Relaxed point defects in Ag2BeSnTe4 (I-42m)

Each is one defect in a periodic cell, named by the atoms that it adds and removes. Nearby atoms may have rearranged, and its site needn't be the most stable one. Unless it was free, the lattice is the bulk crystal's, which may come from another functional.

One interstitial Cl atom (Ag16Be8ClSn8Te32), relaxed in r2SCAN+rVV10 with the lattice free:
65
Lattice="-12.2078 -0.0909 -0.0471 -0.0915 -12.1877 -0.0458 0.0494 0.0475 13.0017" pbc="T T T"
Sn -9.099 -8.998 0.172
Cl -10.804 -12.058 0.556
Te -1.577 -7.455 1.404
Te -10.893 -4.816 1.442
Te -1.483 -1.487 1.44
Te -4.865 -10.866 1.45
Te -7.326 -7.337 1.532
Te -4.759 -4.716 1.518
Te -7.587 -1.449 1.466
Te -10.375 -9.948 2.505
Ag -6.061 -9.106 3.226
Ag -9.115 -6.015 3.165
Ag -6.165 -3.024 3.206
Ag -0.042 -3.043 3.211
Ag -3.083 -0.049 3.182
Ag -3.073 -6.049 3.274
Ag -8.949 -0.129 3.431
Ag -0.598 -8.829 3.494
Te -10.4 -7.939 4.712
Te -7.793 -4.423 4.947
Te -10.576 -1.755 4.894
Te -4.432 -1.725 4.926
Te -7.593 -10.617 4.97
Te -1.891 -10.605 5.006
Te -4.432 -7.754 4.98
Te -1.655 -4.424 4.967
Be -9.087 -9.274 6.372
Sn -12.168 -6.248 6.389
Be -3.07 -3.08 6.444
Sn -6.149 -6.119 6.482
Be -9.179 -3.065 6.481
Sn -12.179 -0.08 6.476
Be -3.144 -9.156 6.579
Sn -5.962 -0.078 6.615
Te -10.556 -10.579 7.903
Te -7.862 -7.804 7.96
Te -1.693 -7.782 8.023
Te -10.507 -4.525 7.954
Te -4.466 -4.438 7.995
Te -7.815 -1.658 8.025
Te -1.759 -1.623 7.987
Te -4.518 -10.499 8.125
Ag -0.283 -3.329 9.477
Ag -12.166 -9.186 9.668
Ag -3.151 -6.156 9.681
Ag -6.134 -3.044 9.685
Ag -3.097 -12.158 9.789
Ag -6.333 -9.21 9.786
Ag -9.17 -6.137 9.763
Ag -9.258 -0.066 9.819
Te -10.939 -1.823 11.068
Te -1.349 -10.82 11.382
Te -4.784 -7.548 11.382
Te -7.433 -4.76 11.401
Te -1.497 -4.785 11.43
Te -4.765 -1.373 11.41
Te -7.719 -10.838 11.498
Te -10.819 -7.557 11.459
Be -0.048 -0.345 12.741
Sn -3.101 -9.215 12.899
Be -5.988 -6.038 12.936
Sn -9.181 -3.115 12.865
Sn -3.111 -3.048 12.944
Be -0.012 -6.064 12.956
Be -6.133 -0.011 12.971
